Relaxed surfaces of ZrAl8C7 (R-3m)

Miller indices refer to the conventional cell with roughly a = 3.3 Å, c = 57.8 Å. A slab's termination, or an adsorbate's site, needn't be the most stable one. Unless it was free, the lattice is the bulk crystal's, which may come from another functional.

A (10-14) slab (24 Al, 21 C and 3 Zr atoms), relaxed in r2SCAN:
48
Lattice="3.3427 0 0 0 19.6582 0 0 0 23.5551" pbc="T T F"
Al 0 15.955 7.736
C 0 14.074 7.881
Al 0 12.187 8.318
C 1.671 16.976 8.314
Al 1.671 7.581 8.445
C 1.671 5.713 8.598
Al 1.671 14.101 8.857
Al 1.671 3.824 9.016
Zr 0 18.513 9.046
C 0 8.606 9.102
C 1.671 11.701 9.143
Al 0 5.731 9.589
C 1.671 0.308 9.671
Al 1.671 9.832 9.66
C 0 3.351 9.85
Al 0 1.451 10.266
Al 1.671 16.47 10.402
C 1.671 14.583 10.786
Al 1.671 12.485 11.022
Al 0 8.1 11.109
C 0 17.551 11.098
C 0 6.21 11.517
Al 0 4.103 11.746
C 1.671 9.261 11.778
Al 0 14.418 11.809
Zr 1.671 19.09 11.778
C 0 12.312 12.038
Al 0 10.421 12.446
C 0 0.97 12.457
Al 1.671 6.036 12.533
C 1.671 3.938 12.77
Al 1.671 2.052 13.153
Al 0 17.07 13.289
C 0 15.17 13.705
Al 1.671 8.689 13.895
C 1.671 18.213 13.884
Al 0 12.791 13.966
C 1.671 6.82 14.412
Zr 0 0.008 14.509
C 0 9.916 14.453
Al 1.671 14.697 14.539
Al 1.671 4.421 14.698
C 1.671 12.809 14.957
Al 1.671 10.94 15.11
C 1.671 1.546 15.241
Al 0 6.335 15.237
C 0 4.447 15.674
Al 0 2.566 15.819

A (10-14) slab with O added as an adsorbate (48 Al, 42 C, 1 O and 6 Zr atoms), relaxed in r2SCAN with the first 60 atoms held:
97
Lattice="6.6855 0 0 0 19.6582 0 0 0 23.5551" pbc="T T F"
Al 0 15.955 6.486
Al 3.343 15.955 6.486
C 0 14.074 6.631
C 3.343 14.074 6.631
Al 0 12.187 7.068
Al 3.343 12.187 7.068
C 1.671 16.976 7.064
C 5.014 16.976 7.064
Al 1.671 7.581 7.195
Al 5.014 7.581 7.195
C 1.671 5.713 7.348
C 5.014 5.713 7.348
Al 1.671 14.101 7.607
Al 5.014 14.101 7.607
Al 1.671 3.824 7.766
Al 5.014 3.824 7.766
Zr 0 18.513 7.796
Zr 3.343 18.513 7.796
C 0 8.606 7.852
C 3.343 8.606 7.852
C 1.671 11.701 7.893
C 5.014 11.701 7.893
Al 0 5.731 8.339
Al 3.343 5.731 8.339
C 1.671 0.308 8.421
C 5.014 0.308 8.421
Al 1.671 9.832 8.41
Al 5.014 9.832 8.41
C 0 3.351 8.6
C 3.343 3.351 8.6
Al 0 1.451 9.016
Al 3.343 1.451 9.016
Al 1.671 16.47 9.152
Al 5.014 16.47 9.152
C 1.671 14.583 9.536
C 5.014 14.583 9.536
Al 1.671 12.485 9.772
Al 5.014 12.485 9.772
C 0 17.551 9.848
C 3.343 17.551 9.848
Al 0 8.1 9.859
Al 3.343 8.1 9.859
C 0 6.21 10.267
C 3.343 6.21 10.267
Al 0 4.103 10.496
Al 3.343 4.103 10.496
C 1.671 9.261 10.528
C 5.014 9.261 10.528
Zr 1.671 19.09 10.528
Zr 5.014 19.09 10.528
Al 0 14.418 10.559
Al 3.343 14.418 10.559
C 0 12.312 10.788
C 3.343 12.312 10.788
C 0 0.97 11.207
C 3.343 0.97 11.207
Al 0 10.421 11.196
Al 3.343 10.421 11.196
Al 1.671 6.036 11.283
Al 5.014 6.036 11.283
C 1.671 3.939 11.508
C 5.014 3.938 11.517
Al 1.671 2.049 11.887
Al 5.014 2.043 11.884
Al 3.416 17.034 11.942
Al 6.612 17.034 11.942
C 3.346 15.165 12.452
C 6.682 15.165 12.452
Al 1.671 8.693 12.644
Al 5.014 8.684 12.646
C 1.671 18.135 12.566
C 5.014 18.181 12.628
Al 3.344 12.79 12.715
Al 6.685 12.79 12.715
C 1.671 6.828 13.161
C 5.014 6.811 13.167
C -0.001 9.918 13.202
C 3.343 9.918 13.202
Al 1.671 14.702 13.287
Al 5.014 14.694 13.3
Zr 0.013 19.645 13.304
Zr 3.328 19.645 13.304
Al 1.671 4.38 13.441
Al 5.014 4.444 13.434
C 1.671 12.813 13.704
C 5.014 12.808 13.71
C 1.672 1.591 13.939
Al 1.671 10.944 13.862
Al 5.014 10.939 13.86
C 5.014 1.501 13.972
Al 0.009 6.33 13.986
Al 3.334 6.33 13.986
O 1.671 18.281 13.98
C 3.346 4.441 14.416
C 6.683 4.441 14.415
Al 3.355 2.562 14.547
Al 6.674 2.562 14.547

A (10-14) slab with O added as an adsorbate (48 Al, 42 C, 1 O and 6 Zr atoms), relaxed in r2SCAN with the first 60 atoms held:
97
Lattice="6.6855 0 0 0 19.6582 0 0 0 23.5551" pbc="T T F"
Al 0 15.955 6.486
Al 3.343 15.955 6.486
C 0 14.074 6.631
C 3.343 14.074 6.631
Al 0 12.187 7.068
Al 3.343 12.187 7.068
C 1.671 16.976 7.064
C 5.014 16.976 7.064
Al 1.671 7.581 7.195
Al 5.014 7.581 7.195
C 1.671 5.713 7.348
C 5.014 5.713 7.348
Al 1.671 14.101 7.607
Al 5.014 14.101 7.607
Al 1.671 3.824 7.766
Al 5.014 3.824 7.766
Zr 0 18.513 7.796
Zr 3.343 18.513 7.796
C 0 8.606 7.852
C 3.343 8.606 7.852
C 1.671 11.701 7.893
C 5.014 11.701 7.893
Al 0 5.731 8.339
Al 3.343 5.731 8.339
C 1.671 0.308 8.421
C 5.014 0.308 8.421
Al 1.671 9.832 8.41
Al 5.014 9.832 8.41
C 0 3.351 8.6
C 3.343 3.351 8.6
Al 0 1.451 9.016
Al 3.343 1.451 9.016
Al 1.671 16.47 9.152
Al 5.014 16.47 9.152
C 1.671 14.583 9.536
C 5.014 14.583 9.536
Al 1.671 12.485 9.772
Al 5.014 12.485 9.772
C 0 17.551 9.848
C 3.343 17.551 9.848
Al 0 8.1 9.859
Al 3.343 8.1 9.859
C 0 6.21 10.267
C 3.343 6.21 10.267
Al 0 4.103 10.496
Al 3.343 4.103 10.496
C 1.671 9.261 10.528
C 5.014 9.261 10.528
Zr 1.671 19.09 10.528
Zr 5.014 19.09 10.528
Al 0 14.418 10.559
Al 3.343 14.418 10.559
C 0 12.312 10.788
C 3.343 12.312 10.788
C 0 0.97 11.207
C 3.343 0.97 11.207
Al 0 10.421 11.196
Al 3.343 10.421 11.196
Al 1.671 6.036 11.283
Al 5.014 6.036 11.283
C 1.671 3.937 11.521
C 5.014 3.928 11.547
Al 1.672 2.039 11.922
Al 5.014 2.024 11.867
Al 3.343 17.058 12.012
Al 6.685 17.058 12.012
C 0.001 15.161 12.453
C 3.342 15.161 12.453
Al 1.671 8.699 12.635
Al 5.014 8.692 12.639
C 5.014 18.162 12.558
Al 0 12.806 12.713
Al 3.343 12.806 12.713
C 1.671 18.208 12.653
C 1.671 6.831 13.155
C 5.014 6.817 13.166
C -0.001 9.909 13.202
C 3.343 9.909 13.202
Al 1.671 14.704 13.294
Al 5.014 14.704 13.293
Zr 3.359 19.609 13.311
Zr 6.67 19.609 13.311
Al 1.671 4.479 13.424
Al 5.014 4.503 13.453
C 1.671 12.811 13.707
C 5.014 12.811 13.706
Al 1.671 10.944 13.859
Al 5.014 10.945 13.855
C 1.671 1.529 14.034
Al 0.008 6.372 13.999
Al 3.335 6.372 13.999
C 5.014 1.603 14.173
C 0.006 4.482 14.419
C 3.336 4.482 14.419
Al 0.07 2.617 14.6
Al 3.273 2.617 14.6
O 5.014 0.244 14.721

A (10-14) slab with O added as an adsorbate (48 Al, 42 C, 1 O and 6 Zr atoms), relaxed in r2SCAN with the first 60 atoms held:
97
Lattice="6.6855 0 0 0 19.6582 0 0 0 23.5551" pbc="T T F"
Al 0 15.955 6.486
Al 3.343 15.955 6.486
C 0 14.074 6.631
C 3.343 14.074 6.631
Al 0 12.187 7.068
Al 3.343 12.187 7.068
C 1.671 16.976 7.064
C 5.014 16.976 7.064
Al 1.671 7.581 7.195
Al 5.014 7.581 7.195
C 1.671 5.713 7.348
C 5.014 5.713 7.348
Al 1.671 14.101 7.607
Al 5.014 14.101 7.607
Al 1.671 3.824 7.766
Al 5.014 3.824 7.766
Zr 0 18.513 7.796
Zr 3.343 18.513 7.796
C 0 8.606 7.852
C 3.343 8.606 7.852
C 1.671 11.701 7.893
C 5.014 11.701 7.893
Al 0 5.731 8.339
Al 3.343 5.731 8.339
C 1.671 0.308 8.421
C 5.014 0.308 8.421
Al 1.671 9.832 8.41
Al 5.014 9.832 8.41
C 0 3.351 8.6
C 3.343 3.351 8.6
Al 0 1.451 9.016
Al 3.343 1.451 9.016
Al 1.671 16.47 9.152
Al 5.014 16.47 9.152
C 1.671 14.583 9.536
C 5.014 14.583 9.536
Al 1.671 12.485 9.772
Al 5.014 12.485 9.772
C 0 17.551 9.848
C 3.343 17.551 9.848
Al 0 8.1 9.859
Al 3.343 8.1 9.859
C 0 6.21 10.267
C 3.343 6.21 10.267
Al 0 4.103 10.496
Al 3.343 4.103 10.496
C 1.671 9.261 10.528
C 5.014 9.261 10.528
Zr 1.671 19.09 10.528
Zr 5.014 19.09 10.528
Al 0 14.418 10.559
Al 3.343 14.418 10.559
C 0 12.312 10.788
C 3.343 12.312 10.788
C 0 0.97 11.207
C 3.343 0.97 11.207
Al 0 10.421 11.196
Al 3.343 10.421 11.196
Al 1.671 6.036 11.283
Al 5.014 6.036 11.283
C 1.672 3.936 11.518
C 5.013 3.937 11.518
Al 1.671 2.05 11.905
Al 5.014 2.051 11.905
Al 0 17.061 12.039
Al 3.343 17.073 12.038
C 0.002 15.156 12.457
C 3.346 15.179 12.452
Al 1.709 8.659 12.62
Al 4.958 8.653 12.63
C 1.67 18.211 12.631
C 5.016 18.211 12.631
Al 3.346 12.74 12.715
Al 0.005 12.83 12.699
C 6.67 9.726 13.109
C 1.681 6.798 13.165
C 4.997 6.791 13.166
Zr 0.001 0.002 13.258
Zr 3.343 0.005 13.258
C 3.335 9.932 13.252
Al 1.686 14.689 13.284
Al 5.005 14.684 13.286
Al 1.672 4.416 13.448
Al 5.007 4.421 13.449
C 1.674 12.8 13.69
C 5.019 12.795 13.688
C 1.669 1.54 13.989
C 5.013 1.538 13.991
Al 3.337 6.311 14.009
Al 6.683 6.331 13.981
Al 5.051 10.944 13.984
Al 1.66 10.957 14.011
C 3.339 4.429 14.436
C 6.683 4.443 14.419
Al 3.341 2.552 14.574
Al 6.683 2.562 14.567
O 0.017 10.268 14.585

A (10-14) slab with O added as an adsorbate (48 Al, 42 C, 1 O and 6 Zr atoms, net moment 0.1 μB), relaxed in r2SCAN with the first 60 atoms held:
97
Lattice="6.6855 0 0 0 19.6582 0 0 0 23.5551" pbc="T T F"
Al 0 15.955 6.486
Al 3.343 15.955 6.486
C 0 14.074 6.631
C 3.343 14.074 6.631
Al 0 12.187 7.068
Al 3.343 12.187 7.068
C 1.671 16.976 7.064
C 5.014 16.976 7.064
Al 1.671 7.581 7.195
Al 5.014 7.581 7.195
C 1.671 5.713 7.348
C 5.014 5.713 7.348
Al 1.671 14.101 7.607
Al 5.014 14.101 7.607
Al 1.671 3.824 7.766
Al 5.014 3.824 7.766
Zr 0 18.513 7.796
Zr 3.343 18.513 7.796
C 0 8.606 7.852
C 3.343 8.606 7.852
C 1.671 11.701 7.893
C 5.014 11.701 7.893
Al 0 5.731 8.339
Al 3.343 5.731 8.339
C 1.671 0.308 8.421
C 5.014 0.308 8.421
Al 1.671 9.832 8.41
Al 5.014 9.832 8.41
C 0 3.351 8.6
C 3.343 3.351 8.6
Al 0 1.451 9.016
Al 3.343 1.451 9.016
Al 1.671 16.47 9.152
Al 5.014 16.47 9.152
C 1.671 14.583 9.536
C 5.014 14.583 9.536
Al 1.671 12.485 9.772
Al 5.014 12.485 9.772
C 0 17.551 9.848
C 3.343 17.551 9.848
Al 0 8.1 9.859
Al 3.343 8.1 9.859
C 0 6.21 10.267
C 3.343 6.21 10.267
Al 0 4.103 10.496
Al 3.343 4.103 10.496
C 1.671 9.261 10.528
C 5.014 9.261 10.528
Zr 1.671 19.09 10.528
Zr 5.014 19.09 10.528
Al 0 14.418 10.559
Al 3.343 14.418 10.559
C 0 12.312 10.788
C 3.343 12.312 10.788
C 0 0.97 11.207
C 3.343 0.97 11.207
Al 0 10.421 11.196
Al 3.343 10.421 11.196
Al 1.671 6.036 11.283
Al 5.014 6.036 11.283
C 1.671 3.936 11.517
C 5.014 3.936 11.518
Al 1.671 2.048 11.901
Al 5.014 2.048 11.902
Al 3.351 17.061 12.02
Al 6.677 17.061 12.02
C 3.346 15.149 12.448
C 6.682 15.149 12.448
Al 1.672 8.675 12.626
Al 5.014 8.683 12.64
C 1.671 18.183 12.632
C 5.014 18.196 12.627
Al 3.347 12.869 12.703
Al 6.681 12.869 12.703
C 1.671 6.813 13.162
C 5.014 6.817 13.163
C 0.003 9.906 13.196
C 3.34 9.906 13.196
Zr 0 0 13.255
Zr 3.344 0 13.255
Al 5.014 14.729 13.331
Al 1.671 4.413 13.445
Al 5.014 4.411 13.446
Al 1.671 14.901 13.372
C 5.014 12.83 13.713
Al 5.014 10.957 13.838
C 1.672 12.801 13.802
Al 1.672 10.886 13.885
C 1.671 1.537 13.987
C 5.014 1.537 13.988
Al 0 6.327 13.987
Al 3.343 6.327 13.987
C 0 4.438 14.42
C 3.343 4.438 14.42
Al 0 2.556 14.565
Al 3.342 2.556 14.565
O 1.672 13.874 14.799

A (10-14) slab with O added as an adsorbate (48 Al, 42 C, 1 O and 6 Zr atoms), relaxed in r2SCAN with the first 60 atoms held:
97
Lattice="6.6855 0 0 0 19.6582 0 0 0 23.5551" pbc="T T F"
Al 0 15.955 6.486
Al 3.343 15.955 6.486
C 0 14.074 6.631
C 3.343 14.074 6.631
Al 0 12.187 7.068
Al 3.343 12.187 7.068
C 1.671 16.976 7.064
C 5.014 16.976 7.064
Al 1.671 7.581 7.195
Al 5.014 7.581 7.195
C 1.671 5.713 7.348
C 5.014 5.713 7.348
Al 1.671 14.101 7.607
Al 5.014 14.101 7.607
Al 1.671 3.824 7.766
Al 5.014 3.824 7.766
Zr 0 18.513 7.796
Zr 3.343 18.513 7.796
C 0 8.606 7.852
C 3.343 8.606 7.852
C 1.671 11.701 7.893
C 5.014 11.701 7.893
Al 0 5.731 8.339
Al 3.343 5.731 8.339
C 1.671 0.308 8.421
C 5.014 0.308 8.421
Al 1.671 9.832 8.41
Al 5.014 9.832 8.41
C 0 3.351 8.6
C 3.343 3.351 8.6
Al 0 1.451 9.016
Al 3.343 1.451 9.016
Al 1.671 16.47 9.152
Al 5.014 16.47 9.152
C 1.671 14.583 9.536
C 5.014 14.583 9.536
Al 1.671 12.485 9.772
Al 5.014 12.485 9.772
C 0 17.551 9.848
C 3.343 17.551 9.848
Al 0 8.1 9.859
Al 3.343 8.1 9.859
C 0 6.21 10.267
C 3.343 6.21 10.267
Al 0 4.103 10.496
Al 3.343 4.103 10.496
C 1.671 9.261 10.528
C 5.014 9.261 10.528
Zr 1.671 19.09 10.528
Zr 5.014 19.09 10.528
Al 0 14.418 10.559
Al 3.343 14.418 10.559
C 0 12.312 10.788
C 3.343 12.312 10.788
C 0 0.97 11.207
C 3.343 0.97 11.207
Al 0 10.421 11.196
Al 3.343 10.421 11.196
Al 1.671 6.036 11.283
Al 5.014 6.036 11.283
C 1.672 3.936 11.519
C 5.014 3.937 11.519
Al 1.673 2.05 11.902
Al 5.013 2.051 11.904
Al 0.001 17.091 12.027
Al 3.337 17.06 12.036
C 6.683 15.21 12.439
C 3.331 15.149 12.462
Al 4.978 8.677 12.631
C 1.675 18.217 12.631
C 5.01 18.214 12.631
Al 3.344 12.89 12.684
Al 1.787 8.688 12.763
Al 6.678 12.622 12.758
C 1.68 6.805 13.162
C 5.012 6.81 13.171
C 3.393 9.911 13.166
C 6.434 9.979 13.169
Zr 0 0.012 13.258
Zr 3.343 0 13.257
Al 1.629 14.692 13.28
Al 5.041 14.717 13.275
Al 1.675 4.412 13.448
Al 5.016 4.417 13.448
C 1.679 12.796 13.717
C 4.993 12.848 13.727
Al 4.895 10.988 13.869
C 1.671 1.544 13.991
C 5.017 1.543 13.992
Al 0.005 6.331 13.989
Al 3.346 6.314 14.002
Al 1.988 10.991 14.045
O 0.863 9.604 14.128
C 0.003 4.444 14.423
C 3.345 4.433 14.429
Al 0.001 2.564 14.57
Al 3.345 2.555 14.57

A (10-14) slab with S added as an adsorbate (48 Al, 42 C, 1 S and 6 Zr atoms), relaxed in r2SCAN with the first 60 atoms held:
97
Lattice="6.6855 0 0 0 19.6582 0 0 0 23.5551" pbc="T T F"
Al 0 15.955 6.486
Al 3.343 15.955 6.486
C 0 14.074 6.631
C 3.343 14.074 6.631
Al 0 12.187 7.068
Al 3.343 12.187 7.068
C 1.671 16.976 7.064
C 5.014 16.976 7.064
Al 1.671 7.581 7.195
Al 5.014 7.581 7.195
C 1.671 5.713 7.348
C 5.014 5.713 7.348
Al 1.671 14.101 7.607
Al 5.014 14.101 7.607
Al 1.671 3.824 7.766
Al 5.014 3.824 7.766
Zr 0 18.513 7.796
Zr 3.343 18.513 7.796
C 0 8.606 7.852
C 3.343 8.606 7.852
C 1.671 11.701 7.893
C 5.014 11.701 7.893
Al 0 5.731 8.339
Al 3.343 5.731 8.339
C 1.671 0.308 8.421
C 5.014 0.308 8.421
Al 1.671 9.832 8.41
Al 5.014 9.832 8.41
C 0 3.351 8.6
C 3.343 3.351 8.6
Al 0 1.451 9.016
Al 3.343 1.451 9.016
Al 1.671 16.47 9.152
Al 5.014 16.47 9.152
C 1.671 14.583 9.536
C 5.014 14.583 9.536
Al 1.671 12.485 9.772
Al 5.014 12.485 9.772
C 0 17.551 9.848
C 3.343 17.551 9.848
Al 0 8.1 9.859
Al 3.343 8.1 9.859
C 0 6.21 10.267
C 3.343 6.21 10.267
Al 0 4.103 10.496
Al 3.343 4.103 10.496
C 1.671 9.261 10.528
C 5.014 9.261 10.528
Zr 1.671 19.09 10.528
Zr 5.014 19.09 10.528
Al 0 14.418 10.559
Al 3.343 14.418 10.559
C 0 12.312 10.788
C 3.343 12.312 10.788
C 0 0.97 11.207
C 3.343 0.97 11.207
Al 0 10.421 11.196
Al 3.343 10.421 11.196
Al 1.671 6.036 11.283
Al 5.014 6.036 11.283
C 1.671 3.936 11.52
C 5.014 3.938 11.511
Al 1.671 2.045 11.883
Al 5.015 2.047 11.897
Al 0.064 17.033 11.946
Al 3.278 17.033 11.946
C 0.003 15.163 12.445
C 3.34 15.163 12.445
Al 1.671 8.69 12.65
C 5.015 18.099 12.563
C 1.671 18.191 12.62
Al 5.014 8.698 12.651
Al 3.347 12.819 12.714
Al 6.681 12.819 12.714
C 1.671 6.812 13.167
C 5.014 6.824 13.163
C -0.001 9.918 13.203
C 3.343 9.918 13.203
Al 1.671 14.705 13.299
Al 5.014 14.74 13.323
Zr 0.023 19.653 13.323
Zr 3.319 19.654 13.323
Al 1.671 4.447 13.438
Al 5.014 4.404 13.437
C 1.672 12.818 13.704
C 5.014 12.831 13.713
C 5.015 1.574 13.947
Al 1.672 10.951 13.852
Al 5.014 10.959 13.859
C 1.672 1.506 13.989
Al 3.349 6.337 13.991
Al 6.679 6.337 13.99
C 0.001 4.445 14.417
C 3.341 4.444 14.418
S 5.013 17.867 14.354
Al 3.344 2.567 14.556
Al 6.684 2.568 14.555

A (10-14) slab with S added as an adsorbate (48 Al, 42 C, 1 S and 6 Zr atoms), relaxed in r2SCAN with the first 60 atoms held:
97
Lattice="6.6855 0 0 0 19.6582 0 0 0 23.5551" pbc="T T F"
Al 0 15.955 6.486
Al 3.343 15.955 6.486
C 0 14.074 6.631
C 3.343 14.074 6.631
Al 0 12.187 7.068
Al 3.343 12.187 7.068
C 1.671 16.976 7.064
C 5.014 16.976 7.064
Al 1.671 7.581 7.195
Al 5.014 7.581 7.195
C 1.671 5.713 7.348
C 5.014 5.713 7.348
Al 1.671 14.101 7.607
Al 5.014 14.101 7.607
Al 1.671 3.824 7.766
Al 5.014 3.824 7.766
Zr 0 18.513 7.796
Zr 3.343 18.513 7.796
C 0 8.606 7.852
C 3.343 8.606 7.852
C 1.671 11.701 7.893
C 5.014 11.701 7.893
Al 0 5.731 8.339
Al 3.343 5.731 8.339
C 1.671 0.308 8.421
C 5.014 0.308 8.421
Al 1.671 9.832 8.41
Al 5.014 9.832 8.41
C 0 3.351 8.6
C 3.343 3.351 8.6
Al 0 1.451 9.016
Al 3.343 1.451 9.016
Al 1.671 16.47 9.152
Al 5.014 16.47 9.152
C 1.671 14.583 9.536
C 5.014 14.583 9.536
Al 1.671 12.485 9.772
Al 5.014 12.485 9.772
C 0 17.551 9.848
C 3.343 17.551 9.848
Al 0 8.1 9.859
Al 3.343 8.1 9.859
C 0 6.21 10.267
C 3.343 6.21 10.267
Al 0 4.103 10.496
Al 3.343 4.103 10.496
C 1.671 9.261 10.528
C 5.014 9.261 10.528
Zr 1.671 19.09 10.528
Zr 5.014 19.09 10.528
Al 0 14.418 10.559
Al 3.343 14.418 10.559
C 0 12.312 10.788
C 3.343 12.312 10.788
C 0 0.97 11.207
C 3.343 0.97 11.207
Al 0 10.421 11.196
Al 3.343 10.421 11.196
Al 1.671 6.036 11.283
Al 5.014 6.036 11.283
C 1.671 3.923 11.546
C 5.014 3.943 11.521
Al 1.671 2.015 11.858
Al 5.014 2.045 11.916
Al 0.007 17.056 12.011
Al 3.334 17.056 12.011
C 3.343 15.163 12.454
C 6.684 15.164 12.454
Al 1.672 8.697 12.637
Al 5.014 8.696 12.636
C 1.671 18.181 12.592
Al 0 12.799 12.714
Al 3.343 12.799 12.714
C 5.014 18.204 12.652
C 1.672 6.828 13.16
C 5.014 6.827 13.156
C 0 9.914 13.202
C 3.343 9.914 13.202
Al 1.671 14.702 13.294
Al 5.014 14.701 13.294
Zr 3.354 19.592 13.313
Zr 6.674 19.592 13.313
Al 5.014 4.499 13.43
Al 1.672 4.453 13.468
C 1.671 12.811 13.706
C 5.014 12.81 13.707
Al 1.671 10.944 13.86
Al 5.014 10.943 13.86
C 5.014 1.539 14
C 1.671 1.694 14.008
Al 0.002 6.374 13.999
Al 3.341 6.374 13.999
C 3.353 4.492 14.433
C 6.675 4.492 14.432
Al 3.416 2.623 14.564
Al 6.611 2.623 14.563
S 1.671 0.343 15.323

A (10-14) slab with S added as an adsorbate (48 Al, 42 C, 1 S and 6 Zr atoms), relaxed in r2SCAN with the first 60 atoms held:
97
Lattice="6.6855 0 0 0 19.6582 0 0 0 23.5551" pbc="T T F"
Al 0 15.955 6.486
Al 3.343 15.955 6.486
C 0 14.074 6.631
C 3.343 14.074 6.631
Al 0 12.187 7.068
Al 3.343 12.187 7.068
C 1.671 16.976 7.064
C 5.014 16.976 7.064
Al 1.671 7.581 7.195
Al 5.014 7.581 7.195
C 1.671 5.713 7.348
C 5.014 5.713 7.348
Al 1.671 14.101 7.607
Al 5.014 14.101 7.607
Al 1.671 3.824 7.766
Al 5.014 3.824 7.766
Zr 0 18.513 7.796
Zr 3.343 18.513 7.796
C 0 8.606 7.852
C 3.343 8.606 7.852
C 1.671 11.701 7.893
C 5.014 11.701 7.893
Al 0 5.731 8.339
Al 3.343 5.731 8.339
C 1.671 0.308 8.421
C 5.014 0.308 8.421
Al 1.671 9.832 8.41
Al 5.014 9.832 8.41
C 0 3.351 8.6
C 3.343 3.351 8.6
Al 0 1.451 9.016
Al 3.343 1.451 9.016
Al 1.671 16.47 9.152
Al 5.014 16.47 9.152
C 1.671 14.583 9.536
C 5.014 14.583 9.536
Al 1.671 12.485 9.772
Al 5.014 12.485 9.772
C 0 17.551 9.848
C 3.343 17.551 9.848
Al 0 8.1 9.859
Al 3.343 8.1 9.859
C 0 6.21 10.267
C 3.343 6.21 10.267
Al 0 4.103 10.496
Al 3.343 4.103 10.496
C 1.671 9.261 10.528
C 5.014 9.261 10.528
Zr 1.671 19.09 10.528
Zr 5.014 19.09 10.528
Al 0 14.418 10.559
Al 3.343 14.418 10.559
C 0 12.312 10.788
C 3.343 12.312 10.788
C 0 0.97 11.207
C 3.343 0.97 11.207
Al 0 10.421 11.196
Al 3.343 10.421 11.196
Al 1.671 6.036 11.283
Al 5.014 6.036 11.283
C 1.671 3.94 11.519
C 5.014 3.94 11.519
Al 1.671 2.054 11.906
Al 5.014 2.054 11.907
Al 0 17.068 12.042
Al 3.343 17.067 12.043
C 0.001 15.165 12.454
C 3.344 15.164 12.457
Al 1.706 8.668 12.604
Al 4.965 8.66 12.607
C 1.672 18.212 12.632
C 5.014 18.213 12.632
Al 0.003 12.787 12.718
Al 3.344 12.803 12.698
C 6.672 9.754 13.147
C 1.675 6.811 13.16
C 5.004 6.804 13.161
C 3.34 9.907 13.214
Zr 0 0.01 13.26
Zr 3.343 0.008 13.259
Al 1.671 14.691 13.292
Al 5.018 14.688 13.292
Al 1.668 4.434 13.448
Al 5.012 4.44 13.449
C 1.679 12.803 13.692
C 5.011 12.8 13.69
C 1.669 1.547 13.989
C 5.014 1.546 13.99
Al 3.338 6.332 14.005
Al 6.684 6.355 14.007
Al 4.95 10.948 13.986
Al 1.758 10.958 14.013
C 3.34 4.445 14.428
C 6.683 4.457 14.426
Al 3.342 2.566 14.566
Al 6.683 2.574 14.566
S 0.015 9.792 15.054

A (10-14) slab (48 Al, 42 C and 6 Zr atoms), relaxed in HSE06+D4 with the first 60 atoms held:
96
Lattice="6.6855 0 0 0 19.6582 0 0 0 23.5551" pbc="T T F"
Al 0 15.955 6.486
Al 3.343 15.955 6.486
C 0 14.074 6.631
C 3.343 14.074 6.631
Al 0 12.187 7.068
Al 3.343 12.187 7.068
C 1.671 16.976 7.064
C 5.014 16.976 7.064
Al 1.671 7.581 7.195
Al 5.014 7.581 7.195
C 1.671 5.713 7.348
C 5.014 5.713 7.348
Al 1.671 14.101 7.607
Al 5.014 14.101 7.607
Al 1.671 3.824 7.766
Al 5.014 3.824 7.766
Zr 0 18.513 7.796
Zr 3.343 18.513 7.796
C 0 8.606 7.852
C 3.343 8.606 7.852
C 1.671 11.701 7.893
C 5.014 11.701 7.893
Al 0 5.731 8.339
Al 3.343 5.731 8.339
C 1.671 0.308 8.421
C 5.014 0.308 8.421
Al 1.671 9.832 8.41
Al 5.014 9.832 8.41
C 0 3.351 8.6
C 3.343 3.351 8.6
Al 0 1.451 9.016
Al 3.343 1.451 9.016
Al 1.671 16.47 9.152
Al 5.014 16.47 9.152
C 1.671 14.583 9.536
C 5.014 14.583 9.536
Al 1.671 12.485 9.772
Al 5.014 12.485 9.772
C 0 17.551 9.848
C 3.343 17.551 9.848
Al 0 8.1 9.859
Al 3.343 8.1 9.859
C 0 6.21 10.267
C 3.343 6.21 10.267
Al 0 4.103 10.496
Al 3.343 4.103 10.496
C 1.671 9.261 10.528
C 5.014 9.261 10.528
Zr 1.671 19.09 10.528
Zr 5.014 19.09 10.528
Al 0 14.418 10.559
Al 3.343 14.418 10.559
C 0 12.312 10.788
C 3.343 12.312 10.788
C 0 0.97 11.207
C 3.343 0.97 11.207
Al 0 10.421 11.196
Al 3.343 10.421 11.196
Al 1.671 6.036 11.283
Al 5.014 6.036 11.283
C 1.671 3.933 11.5
C 5.014 3.933 11.5
Al 1.671 2.052 11.886
Al 5.014 2.052 11.886
Al 0 17.079 12.004
Al 3.343 17.079 12.004
C 0 15.185 12.441
C 3.343 15.185 12.441
Al 1.671 8.684 12.612
Al 5.014 8.684 12.612
C 1.671 18.237 12.611
C 5.014 18.237 12.611
Al 0 12.784 12.698
Al 3.343 12.784 12.698
C 1.671 6.824 13.145
C 5.014 6.824 13.145
Zr 0 0.011 13.231
Zr 3.343 0.011 13.231
C 0 9.916 13.183
C 3.343 9.916 13.183
Al 1.671 14.694 13.248
Al 5.014 14.694 13.248
Al 1.671 4.41 13.417
Al 5.014 4.41 13.417
C 1.671 12.809 13.679
C 5.014 12.809 13.679
Al 1.671 10.94 13.816
Al 5.014 10.94 13.816
Al 0 6.326 13.943
Al 3.343 6.326 13.943
C 1.671 1.545 13.959
C 5.014 1.545 13.959
C 0 4.442 14.384
C 3.343 4.442 14.384
Al 0 2.565 14.517
Al 3.343 2.565 14.517
